Relaxed structures: amorphous SiO2/HfO2 with an oxide layer of 75% Gd and 25% Ta

Each slab has the added oxide between SiO2 below and HfO2 above. Learned potentials melted, quenched and relaxed it. DFT then relaxed only its middle, for up to 12 steps.

A slab (Gd6Hf24O110Si24Ta2), relaxed in r2SCAN:
166
Lattice="10.5 0 0 0 10.5 0 0 0 30" pbc="T T F"
O 6.931 1.698 5.45
O 6.355 4.455 5.68
O 7.755 9.486 5.674
O 8.863 3.273 5.799
O 6.727 7.056 5.949
O 9.401 7.14 6.037
Si 7.271 3.165 6.094
Si 6.895 0.259 6.252
O 0.881 2.665 6.287
Si 8.002 7.991 6.336
O 5.298 10.439 6.254
O 4.234 6.1 6.364
Si 5.842 5.8 6.495
O 1.516 6.285 6.503
O 3.029 1.208 6.872
Si 10.006 3.238 6.936
O 3.01 3.944 6.895
Si 10.464 6.344 7.043
Si 2.876 5.554 7.088
Si 2.219 2.569 7.206
O 10.113 4.796 7.382
Si 4.367 0.51 7.458
O 7.133 3.147 7.707
O 7.339 0.576 7.811
O 8.03 8.326 7.921
O 6.109 5.636 8.082
O 9.803 2.257 8.255
O 5.075 1.674 8.36
O 4.183 9.731 8.42
O 10.271 7.116 8.467
Si 6.678 1.872 8.577
O 2.779 5.827 8.688
O 1.797 2.549 8.786
Si 8.895 7.682 9.126
Si 0.392 2.098 9.435
Si 6.39 5.746 9.65
O 7.787 6.57 9.733
Si 4.346 9.417 10.001
O 7.114 1.906 10.101
Si 3.348 6.52 10.099
O 0.691 0.681 10.21
O 3.348 8.146 10.162
O 4.971 6.238 10.332
O 6.604 4.379 10.467
O 9.261 8.462 10.465
O 5.877 9.184 10.555
O 3.881 0.257 10.775
O 0.145 2.865 10.915
Si 6.601 2.947 11.241
O 2.385 5.992 11.3
Si 0.946 1.499 11.629
O 5.06 2.558 11.654
Si 3.946 1.407 11.905
O 2.442 2.011 11.897
Si 9.093 7.804 11.973
Si 6.45 9.37 12.117
O 9.204 6.22 12.215
O 7.536 8.151 12.431
O 7.622 3.11 12.451
O 6.902 0.289 12.626
Gd 9.732 4.213 12.741
O 10.272 8.594 12.735
O 2.49 9.277 12.844
O 0.134 0.953 12.865
Si 2.294 5.769 12.956
O 5.151 8.717 12.974
O 4.203 0.69 13.341
O 1.373 4.508 13.398
O 3.817 5.647 13.43
Si 1.169 8.582 13.544
Gd 5.819 6.094 13.572
Si 3.895 9.608 13.611
O 1.603 7.047 13.743
Gd 7.319 1.888 14.423
Si 0.356 0.657 14.504
O 8.995 3.494 14.652
O 6.056 4.321 14.798
O 0.855 9.592 14.779
O 1.465 1.703 14.932
O 9.314 0.654 15.009
O 3.941 9.216 15.151
O 5.521 6.881 15.64
O 6.478 10.437 15.645
Gd 1.805 3.644 15.835
O 0.087 5.112 16.129
Ta 5.593 8.856 16.186
Ta 9.195 3.976 16.535
Hf 5.677 4.979 16.61
O 7.769 2.249 16.678
O 3.927 3.715 16.774
Gd 8.478 0.024 16.913
O 7.622 5.073 16.938
O 0.125 2.645 16.979
O 7.346 8.416 16.979
O 4.762 9.085 17.79
O 5.633 4.084 18.54
O 1.998 3.902 18.591
O 9.339 9.066 18.615
O 5.395 1.4 18.744
Hf 3.846 2.847 18.704
O 9.26 3.874 18.663
O 5.625 6.721 18.693
O 9.212 1.169 18.771
O 2.212 1.422 18.79
O 2.139 6.605 18.806
O 2.074 9.084 18.815
Gd 7.336 2.626 18.913
O 9.273 6.583 18.851
Hf 7.587 7.697 18.852
Hf 0.436 2.589 19.023
Hf 3.748 7.868 19.114
Hf 0.447 7.89 19.24
O 7.166 9.398 19.851
Hf 2.178 0.05 20.272
Hf 5.561 0.187 20.323
O 3.897 4.103 20.312
Hf 2.111 5.161 20.258
Hf 9.162 5.164 20.306
Hf 5.668 5.298 20.259
Hf 9.132 10.414 20.298
O 4.019 9.339 20.407
O 0.394 4.033 20.541
O 7.377 4.194 20.501
O 0.358 9.293 20.643
O 0.386 1.292 20.705
O 3.906 6.602 20.736
O 7.383 6.677 20.693
O 7.38 1.243 20.771
O 3.845 1.34 20.8
O 0.433 6.565 20.78
O 2.137 0.168 22.403
O 5.64 0.169 22.402
O 9.135 0.163 22.4
O 2.131 5.417 22.401
O 5.638 5.42 22.398
O 9.14 5.413 22.399
O 2.138 2.694 22.591
O 5.637 2.695 22.589
O 9.137 2.689 22.595
O 2.137 7.944 22.592
O 5.637 7.946 22.59
O 9.139 7.94 22.591
Hf 0.387 1.575 22.884
Hf 3.887 1.578 22.884
Hf 7.386 1.576 22.885
Hf 0.386 6.824 22.885
Hf 3.885 6.829 22.881
Hf 7.386 6.827 22.879
Hf 2.137 4.161 23.983
Hf 5.637 4.162 23.98
Hf 9.137 4.16 23.983
Hf 2.137 9.411 23.984
Hf 5.638 9.412 23.983
Hf 9.137 9.409 23.983
O 0.385 0.201 24.355
O 3.887 0.203 24.354
O 7.387 0.203 24.359
O 0.388 3.01 24.41
O 3.888 3.012 24.409
O 7.384 3.013 24.41
O 0.384 5.451 24.36
O 3.885 5.453 24.351
O 7.386 5.454 24.351
O 0.388 8.26 24.411
O 3.888 8.261 24.411
O 7.386 8.261 24.406

A slab (Gd6Hf24O110Si24Ta2), relaxed in r2SCAN:
166
Lattice="10.5 0 0 0 10.5 0 0 0 30" pbc="T T F"
O 0.493 5.216 5.496
O 2.573 7.153 5.684
O 10.473 7.84 5.939
O 10.097 2.412 6.099
Si 1.056 6.641 6.121
O 5.292 7.533 6.203
O 3.752 9.564 6.236
O 7.954 8.522 6.349
Si 0.107 3.94 6.488
Si 3.743 7.962 6.536
O 7.368 5.939 6.563
O 5.491 1.182 6.702
Si 6.806 7.455 6.819
O 10.063 10.273 6.826
Si 9.496 8.738 6.891
O 2.925 1.389 6.974
Si 4.159 0.345 7.128
O 8.011 1.134 7.236
Si 9.605 1.288 7.207
O 1.523 3.655 7.192
O 6.892 3.44 7.356
O 9.396 4.462 7.425
Si 6.64 1.864 7.633
Si 7.82 4.749 7.589
O 1.114 6.364 7.713
Si 2.595 2.684 7.865
O 3.295 7.754 8.1
O 3.906 3.559 8.184
O 6.683 7.696 8.431
O 9.544 8.254 8.452
O 10.08 1.79 8.701
O 5.128 5.672 8.652
O 4.412 10.347 8.664
Si 2.109 6.927 8.845
O 7.615 5.301 9.107
O 6.284 1.548 9.198
O 2.072 2.208 9.301
Si 4.027 4.717 9.305
Si 6.416 6.373 9.315
O 2.713 5.641 9.576
Si 5.347 0.404 9.886
Si 0.646 1.812 9.946
Si 10.111 7.848 9.887
O 1.246 7.862 9.86
O 6.195 9.622 10.381
O 9.684 6.397 10.505
O 0.238 3.181 10.765
O 4.26 4.123 10.784
O 6.379 6.972 10.815
O 0.864 0.59 10.936
O 9.467 8.93 10.898
O 4.608 0.972 11.213
Si 6.109 8.442 11.46
O 7.872 4.994 11.916
Si 9.188 5.884 11.964
O 4.641 8.336 12.106
O 8.427 2.031 12.299
Si 0.621 3.522 12.268
Si 3.846 4.244 12.389
Si 8.9 8.835 12.401
O 7.286 8.825 12.542
O 2.044 4.241 12.566
O 10.255 4.878 12.702
Si 4.588 1.331 12.842
O 3.659 5.893 12.826
Gd 1.768 10.172 12.766
Ta 7.122 3.446 12.873
O 9.328 7.291 12.909
O 3.654 2.651 12.974
O 5.425 4.238 12.998
O 9.61 10.129 13.125
O 0.313 2.223 13.24
Si 3.818 7.467 13.219
O 2.238 7.97 13.231
Si 9.4 1.317 13.385
O 6.095 1.63 13.395
O 3.78 0.154 13.616
Gd 1.339 5.978 14.136
O 7.759 3.863 14.45
O 4.498 7.647 14.659
O 1.461 0.102 14.83
O 8.874 1.41 14.881
O 10.267 5.62 15.537
Gd 6.832 0.671 15.633
O 4.598 1.391 15.84
O 2.697 5.607 15.82
Ta 2.935 0.393 15.959
Gd 9.18 3.647 16.143
Gd 3.955 3.644 16.385
O 2.11 2.115 16.452
Hf 3.922 7.084 16.482
O 2.882 8.988 16.532
O 7.408 9.18 16.54
O 5.179 5.502 16.627
Gd 9.011 7.174 16.701
O 7.947 5.272 16.822
O 7.502 2.22 16.953
O 0.358 7.339 17.943
O 2.934 0.387 18.07
O 0.067 3.676 18.118
O 5.199 7.506 18.129
O 0.425 0.274 18.197
Hf 6.531 5.551 18.187
O 5.26 3.554 18.28
O 2.653 3.931 18.267
O 2.751 7.084 18.29
O 5.782 0.372 18.356
Hf 1.623 2.021 18.483
O 7.707 7.148 18.501
Hf 6.758 8.937 18.456
Hf 1.585 8.98 18.5
Hf 1.382 5.571 18.668
Hf 6.804 2.21 18.795
O 7.693 4.13 19.188
O 8.268 9.674 19.353
Hf 4.285 0.281 19.79
O 8.467 1.843 19.801
Hf 9.753 0.198 19.884
O 3.055 2.013 19.93
Hf 9.497 3.655 19.89
Hf 4.037 3.842 19.914
Hf 4.119 7.265 19.896
O 3.096 9.066 19.855
O 5.453 5.558 20.128
O 0.416 2.074 20.246
O 0.223 5.3 20.22
O 2.881 5.545 20.16
O 0.53 9.151 20.241
O 5.555 8.991 20.272
O 5.507 2.022 20.376
O 9.646 3.757 21.948
O 9.643 7.257 21.949
O 4.394 0.259 21.956
O 9.645 0.256 21.952
O 4.395 3.763 21.959
O 4.394 7.259 21.959
O 6.924 0.255 22.142
O 6.925 3.755 22.144
O 1.674 0.256 22.156
O 1.676 3.754 22.152
O 1.675 7.257 22.154
O 6.921 7.253 22.15
Hf 0.562 2.005 22.438
Hf 5.809 2.005 22.434
Hf 0.562 5.505 22.434
Hf 5.807 5.503 22.442
Hf 0.561 9.005 22.437
Hf 5.809 9.005 22.436
Hf 3.149 0.255 23.544
Hf 8.395 0.253 23.534
Hf 3.147 3.755 23.545
Hf 8.398 3.753 23.533
Hf 3.147 7.256 23.546
Hf 8.398 7.252 23.535
O 4.445 2.009 23.91
O 9.693 2.008 23.908
O 4.444 5.506 23.92
O 9.693 5.503 23.905
O 4.446 9.008 23.915
O 9.694 9.002 23.909
O 2.002 2.006 23.97
O 7.251 2.003 23.957
O 2.001 5.506 23.965
O 7.252 5.501 23.963
O 2.003 9.006 23.969
O 7.253 9.006 23.958

A slab (Gd6Hf24O110Si24Ta2), relaxed in r2SCAN:
166
Lattice="10.5 0 0 0 10.5 0 0 0 29" pbc="T T F"
O 1.396 0.926 5.124
O 4.021 1.155 5.166
O 2.792 8.955 5.171
O 6.609 2.054 5.319
O 0.823 3.657 5.429
Si 2.76 0.124 5.584
O 9.337 1.757 5.571
O 4.261 6.503 5.621
O 4.731 3.863 5.694
Si 0.438 2.083 5.814
Si 5.057 2.26 5.852
O 1.676 6.366 6.018
Si 2.963 7.455 6.002
O 9.622 5.495 6.231
Si 7.914 2.068 6.324
Si 0.707 5.04 6.368
Si 5.08 5.308 6.419
O 6.716 5.609 6.432
O 8.079 3.522 7.029
Si 8.201 5.135 7.001
O 2.84 0.066 7.203
O 0.707 1.94 7.396
O 7.493 1.018 7.515
O 5.08 1.998 7.465
O 3.342 8.028 7.479
O 5.368 9.921 7.778
O 1.086 4.467 7.88
O 4.499 5.243 7.948
Si 3.788 9.513 7.972
Si 6.01 0.874 8.194
O 8.447 5.785 8.458
Si 0.792 3.009 8.599
O 9.856 3.004 9.35
Si 4.074 5.455 9.492
O 3.719 9.48 9.596
O 1.838 2.449 9.713
O 6.184 0.831 9.779
Si 8.653 6.161 10.032
O 3.875 6.955 10.041
O 5.238 4.539 10.119
O 2.794 4.687 10.095
O 7.107 6.201 10.55
O 9.118 7.622 10.626
Si 2.682 3.256 10.836
Si 9.13 3.329 10.782
O 9.499 5.012 10.764
Si 3.859 8.396 10.818
O 8.569 1.479 10.879
O 7.486 3.584 10.931
Si 7.173 0.687 11.025
Si 6.483 4.816 11.029
O 4.061 2.424 11.137
O 7.789 9.724 11.475
O 2.614 8.934 11.744
O 5.101 8.3 11.853
Si 8.444 8.279 11.973
O 9.977 2.954 12.151
O 6.248 1.235 12.265
O 2.065 3.505 12.317
Si 4.731 1.789 12.45
O 1.271 0.612 12.535
O 5.899 5.048 12.545
Gd 9.659 0.642 12.657
Si 2.499 10.136 12.828
O 7.507 7.417 12.938
O 3.833 0.601 13.029
O 9.686 8.751 13.009
Hf 5.546 7.175 13.492
O 4.831 2.887 13.705
Ta 0.717 3.277 13.663
Si 5.995 4.087 13.927
O 3.644 7.151 13.967
O 7.387 3.38 14.154
O 2.483 9.506 14.312
O 9.957 1.928 14.442
O 0.35 4.913 14.387
O 8.124 10.127 14.414
Si 9.276 9.001 14.64
O 5.683 5.37 14.864
Si 2.702 8.018 14.915
O 1.235 7.339 14.953
O 1.778 2.47 15.073
O 5.983 7.963 15.303
Gd 7.289 1.499 15.368
O 10.411 9.85 15.425
O 9.045 7.634 15.517
O 5.394 0.191 15.797
Gd 3.815 1.72 15.768
Ta 0.309 6.112 16.046
Gd 7.369 6.184 16.058
Hf 0.386 1.178 16.186
O 5.756 2.955 16.383
O 9.249 5.035 16.477
O 3.227 8.218 16.454
O 2.238 0.464 16.759
O 8.854 1.925 16.793
O 1.512 5.093 16.955
Hf 5.555 9.138 16.953
O 0.282 7.418 17.658
O 7.077 7.535 17.744
O 0.514 2.585 17.776
O 7.16 10.214 17.823
O 3.598 2.64 17.888
Hf 2.13 9.268 17.937
Hf 9.101 3.529 17.958
O 0.185 10.373 17.991
Hf 5.403 3.761 18.137
Gd 8.987 8.848 18.082
O 7.278 4.802 18.15
O 3.881 5.138 18.16
O 4.066 9.742 18.207
Hf 2.048 3.81 18.503
O 10.295 4.726 19.108
O 5.93 2.235 19.246
O 2.222 7.588 19.318
Gd 3.876 1.015 19.536
O 8.936 2.237 19.535
Hf 7.023 6.437 19.543
Hf 7.28 0.784 19.603
Hf 0.293 1.136 19.612
Hf 0.429 6.506 19.584
O 5.42 7.534 19.644
Hf 3.825 6.412 19.686
O 8.992 7.165 19.686
O 1.874 2.363 19.9
O 1.922 10.217 19.902
O 5.574 4.978 20.097
O 2.106 5.122 20.103
O 9.037 10.152 20.051
O 5.693 10.287 20.213
O 0.316 0.876 21.723
O 3.826 0.876 21.725
O 7.316 0.876 21.726
O 0.321 6.127 21.723
O 3.824 6.125 21.724
O 7.318 6.127 21.724
O 0.321 3.596 21.912
O 3.822 3.595 21.914
O 7.325 3.596 21.916
O 0.316 8.847 21.926
O 3.82 8.846 21.923
O 7.314 8.845 21.925
Hf 2.072 4.71 22.201
Hf 5.573 4.713 22.201
Hf 9.072 4.711 22.202
Hf 2.068 9.958 22.207
Hf 5.568 9.963 22.212
Hf 9.065 9.959 22.209
Hf 0.319 2.123 23.306
Hf 3.82 2.124 23.308
Hf 7.32 2.125 23.31
Hf 0.317 7.37 23.312
Hf 3.819 7.371 23.312
Hf 7.315 7.37 23.314
O 2.068 0.824 23.679
O 5.569 0.828 23.689
O 9.066 0.825 23.682
O 2.069 3.266 23.726
O 5.571 3.27 23.727
O 9.073 3.268 23.732
O 2.068 6.071 23.679
O 5.569 6.073 23.683
O 9.069 6.073 23.681
O 2.068 8.514 23.735
O 5.565 8.517 23.741
O 9.064 8.514 23.737

A slab (Gd6Hf24O110Si24Ta2), relaxed in r2SCAN:
166
Lattice="10.5 0 0 0 10.5 0 0 0 29" pbc="T T F"
O 1.267 0.123 5.069
O 2.345 2.781 5.241
O 0.49 7.967 5.174
O 6.557 0.323 5.264
O 9.202 10.196 5.31
O 3.813 0.568 5.381
O 9.549 5.747 5.562
Si 0.176 9.542 5.642
Si 2.338 1.19 5.699
O 1.743 5.409 5.727
O 5.148 8.707 5.67
O 7.135 4.186 5.888
Si 5.132 10.328 5.927
O 4.388 4.452 5.955
Si 0.481 6.482 5.96
O 7.004 6.656 5.983
Si 2.765 4.144 6.097
Si 7.849 10.387 6.195
Si 8.097 5.47 6.263
Si 6.256 7.944 6.602
Si 5.749 4.013 6.778
O 7.51 8.94 6.866
O 1.971 1.234 7.283
O 5.652 2.505 7.332
O 0.181 9.492 7.256
O 7.8 0.941 7.456
O 0.517 6.892 7.534
O 5.297 0.058 7.552
O 2.685 3.723 7.667
O 8.501 5.274 7.838
O 5.387 7.601 7.932
Si 6.307 1.23 8.104
O 5.978 4.854 8.168
Si 0.326 8.301 8.324
Si 2.272 2.344 8.412
Si 7.314 5.247 9.018
O 1.768 8.515 9.142
O 3.549 1.789 9.257
O 9.614 8.388 9.344
Si 5.134 7.027 9.433
O 1.053 2.504 9.47
O 6.251 1.52 9.666
O 4.07 5.839 9.848
O 6.675 6.55 9.834
O 7.778 4.148 10.064
O 4.302 8.263 10.189
Si 4.755 1.977 10.302
Si 2.705 8.415 10.457
O 4.833 3.517 10.729
Si 9.177 8.374 10.907
Si 0.992 3.162 10.97
O 2.285 4.151 11.03
Si 3.81 4.758 11.057
O 7.845 9.202 11.118
O 10.099 3.941 11.198
O 9.331 6.785 11.286
O 4.782 0.882 11.446
Si 8.488 3.753 11.466
O 2.414 9.709 11.529
O 1.961 7.422 11.581
O 10.313 9.045 11.915
Gd 6.983 0.477 11.97
O 8.067 2.314 11.953
O 0.997 1.988 12.126
Si 1.321 8.721 12.399
O 4.177 5.337 12.514
O 8.082 4.899 12.581
Si 9.001 6.223 12.766
Gd 3.548 0.438 13.227
O 3.819 2.563 13.361
O 8.213 7.43 13.499
Si 0.396 1.686 13.645
O 5.733 0.094 13.752
O 10.222 5.8 13.766
O 9.647 0.715 13.947
O 1.388 8.963 13.975
Ta 3.881 4.163 14.153
O 2.046 4.789 14.162
O 10.414 3.14 14.298
O 1.688 1.078 14.424
O 5.749 4.437 14.569
Si 0.531 4.649 14.611
Gd 6.667 6.42 14.895
Gd 9.374 8.838 14.908
O 3.727 10.16 15.374
O 7.809 10.234 15.564
O 5.939 8.322 15.716
Ta 5.799 10.212 15.667
Hf 1.786 10.083 15.904
Gd 8.662 1.828 15.96
O 8.58 7.008 16.006
O 3.815 3.865 16.061
O 7.917 4.109 16.133
O 0.358 4.812 16.224
O 6.282 1.707 16.321
O 0.603 8.53 16.457
O 0.319 0.85 16.69
Hf 5.734 3.881 16.675
O 5.88 5.823 16.915
Hf 9.029 5.462 17.04
O 5.241 10.17 17.527
O 2.397 6.363 17.823
O 2.231 9.924 18.009
O 8.054 2.303 18.13
O 2.575 2.686 18.132
Gd 6.295 7.846 18.088
Hf 1.647 4.604 18.236
Hf 1.21 7.841 18.341
O 7.614 9.897 18.328
Hf 6.312 1.123 18.48
Hf 1.061 1.348 18.498
O 7.916 6.234 18.474
O 5.297 3.088 18.56
O 0.018 5.91 18.621
O 0.072 3.174 18.653
O 9.964 8.28 19.323
O 4.701 8.255 19.396
O 10.028 0.815 19.657
Hf 3.537 9.675 19.737
O 4.716 0.905 19.776
Hf 8.969 2.648 19.843
Hf 3.698 2.677 19.823
Hf 8.729 9.76 19.889
Hf 9.039 6.468 20.036
O 2.397 4.359 20.076
O 2.046 8.293 20.119
O 2.242 1.124 20.186
O 7.489 1.099 20.257
O 8.453 4.518 20.3
O 7.626 8.013 20.275
O 0.424 2.791 21.798
O 5.67 2.797 21.803
O 0.416 6.295 21.802
O 5.668 6.291 21.788
O 0.417 9.786 21.804
O 5.67 9.787 21.797
O 2.948 2.789 21.997
O 8.197 2.793 21.991
O 2.942 6.291 21.99
O 8.195 6.294 22.001
O 2.945 9.789 21.991
O 8.196 9.794 22.004
Hf 1.833 1.04 22.283
Hf 7.084 1.044 22.287
Hf 1.832 4.54 22.281
Hf 7.081 4.544 22.282
Hf 1.827 8.04 22.285
Hf 7.083 8.043 22.282
Hf 4.416 2.791 23.386
Hf 9.668 2.793 23.38
Hf 4.418 6.29 23.373
Hf 9.666 6.292 23.389
Hf 4.416 9.788 23.379
Hf 9.668 9.792 23.391
O 5.709 8.037 23.75
O 0.461 1.042 23.753
O 3.27 1.038 23.81
O 5.71 1.04 23.755
O 8.521 1.049 23.815
O 0.461 4.544 23.753
O 3.27 4.542 23.807
O 5.71 4.547 23.754
O 8.519 4.541 23.811
O 0.46 8.043 23.763
O 3.269 8.04 23.806
O 8.518 8.043 23.816

A slab (Gd6Hf24O110Si24Ta2), relaxed in r2SCAN:
166
Lattice="10.5 0 0 0 10.5 0 0 0 30" pbc="T T F"
O 7.506 3.908 5.354
O 5.923 6.235 5.543
O 10.264 2.8 5.631
Si 8.931 3.667 6.14
Si 6.281 4.722 6.115
O 4.933 3.802 6.187
O 3.517 6.931 6.172
O 5.306 8.948 6.185
O 1.143 0.468 6.261
O 2.437 2.69 6.268
O 9.44 5.187 6.45
Si 5.055 7.336 6.409
O 4.754 1.205 6.479
Si 0.943 2.064 6.546
O 1.452 8.335 6.667
Si 3.985 2.627 6.816
O 1.377 5.684 6.992
Si 4.836 10.209 7.144
Si 2.263 7.018 7.175
Si 1.723 9.815 7.246
O 8.547 2.899 7.523
O 6.855 5.044 7.604
O 3.308 9.922 7.571
Si 10.419 5.594 7.671
O 5.298 7.05 7.996
O 0.447 2.175 8.116
O 3.798 2.827 8.42
O 10.167 6.987 8.447
O 5.816 10.239 8.45
Si 6.586 6.3 8.588
Si 9.658 3 8.701
O 7.691 7.498 8.653
O 1.031 9.946 8.668
O 2.628 7.058 8.756
O 10.247 4.505 8.853
O 8.966 0.498 9.058
O 3.478 4.976 9.609
Si 9.018 7.314 9.603
Si 3.744 3.435 9.929
Si 4.124 6.518 9.926
Si 5.441 9.667 9.934
O 5.766 6.022 9.988
O 4.474 8.344 10.033
Gd 0.596 0.949 10.158
Si 8.45 10.076 10.23
O 9.635 2.696 10.3
O 9.441 8.729 10.28
Gd 1.871 8.403 10.403
O 6.955 9.539 10.513
O 4.623 0.401 10.587
O 2.711 2.27 10.609
O 8.664 6.193 10.716
O 7.19 2.487 10.902
O 4.882 3.404 11.062
O 2.143 10.386 11.298
Si 3.362 0.945 11.431
O 3.292 6.699 11.363
O 8.994 0.491 11.545
Si 8.62 2.104 11.511
Si 6.241 3.356 11.936
O 1.004 7.434 12.054
O 6.863 4.833 12.209
Si 8.011 6.03 12.271
O 1.534 4.855 12.48
Si 2.096 6.342 12.497
O 7.467 7.556 12.598
O 8.939 2.844 12.841
O 3.821 1.104 12.95
O 6.035 10.05 13.014
O 1.013 2.078 13.119
O 6.069 2.325 13.188
O 9.131 5.548 13.317
Hf 0.019 3.942 13.445
Si 6.487 8.526 13.514
Si 5.327 0.926 13.628
O 5.154 7.612 13.595
O 2.786 6.666 13.966
O 1.719 9.663 14.374
Si 4.364 6.542 14.542
Ta 1.214 0.941 14.624
O 4.87 5.06 14.728
O 7.179 8.808 14.949
O 5.108 0.81 15.191
O 9.991 0.776 15.198
O 0.005 4.146 15.298
O 10.373 7.367 15.773
O 2.343 1.639 15.949
Gd 1.963 8.053 15.863
Gd 9.345 9.306 15.875
O 4.255 7.301 15.994
Gd 9.08 5.573 16.168
O 6.926 6.487 16.411
Hf 4.011 1.082 16.848
Hf 6.123 8.22 16.759
Gd 5.469 4.662 16.892
O 7.659 3.98 17.123
O 0.907 9.531 17.088
O 4.496 9.62 17.29
O 7.873 9.133 17.447
O 4.871 2.63 17.474
O 9.379 5.652 18.625
O 3.169 5.886 18.653
O 5.846 7.936 18.738
O 2.864 0.55 18.839
O 9.701 0.399 18.964
Hf 7.923 4.33 19.013
O 6.201 5.229 19.007
Hf 1.016 9.756 19.018
O 6.25 0.057 19.221
O 2.464 8.405 19.434
Hf 4.412 9.383 19.359
Hf 8.127 9.505 19.393
O 10.078 8.414 19.519
O 7.98 2.595 20.055
O 0.985 2.685 20.269
Ta 2.906 6.561 20.28
O 4.522 2.634 20.372
Hf 6.098 6.668 20.412
Hf 9.636 6.667 20.378
Hf 6.147 1.542 20.524
Hf 9.84 1.616 20.531
Hf 2.766 1.74 20.518
O 7.835 7.853 20.477
O 4.462 7.888 20.735
O 1.046 5.969 20.788
O 1.004 0.219 20.926
O 8.03 5.377 20.917
O 4.415 0.182 20.98
O 8.066 0.248 21.026
O 4.408 5.467 20.994
O 2.735 1.385 22.584
O 6.235 1.389 22.584
O 9.736 1.384 22.586
O 2.733 6.633 22.569
O 6.231 6.636 22.568
O 9.737 6.633 22.572
O 2.735 4.103 22.769
O 6.236 4.108 22.771
O 9.739 4.103 22.767
O 2.734 9.358 22.776
O 6.236 9.361 22.779
O 9.734 9.357 22.776
Hf 4.484 5.219 23.05
Hf 7.988 5.219 23.048
Hf 0.987 5.22 23.05
Hf 0.985 10.472 23.067
Hf 4.485 10.472 23.067
Hf 7.986 10.473 23.069
Hf 2.735 2.635 24.167
Hf 6.237 2.637 24.166
Hf 9.737 2.637 24.166
Hf 2.734 7.878 24.158
Hf 6.234 7.879 24.158
Hf 9.734 7.881 24.159
O 0.988 1.338 24.543
O 4.486 1.337 24.542
O 7.986 1.34 24.544
O 0.988 6.583 24.527
O 4.483 6.582 24.526
O 7.983 6.585 24.521
O 0.985 3.782 24.585
O 4.484 3.78 24.583
O 7.988 3.782 24.581
O 0.983 9.025 24.589
O 4.483 9.023 24.587
O 7.985 9.025 24.591
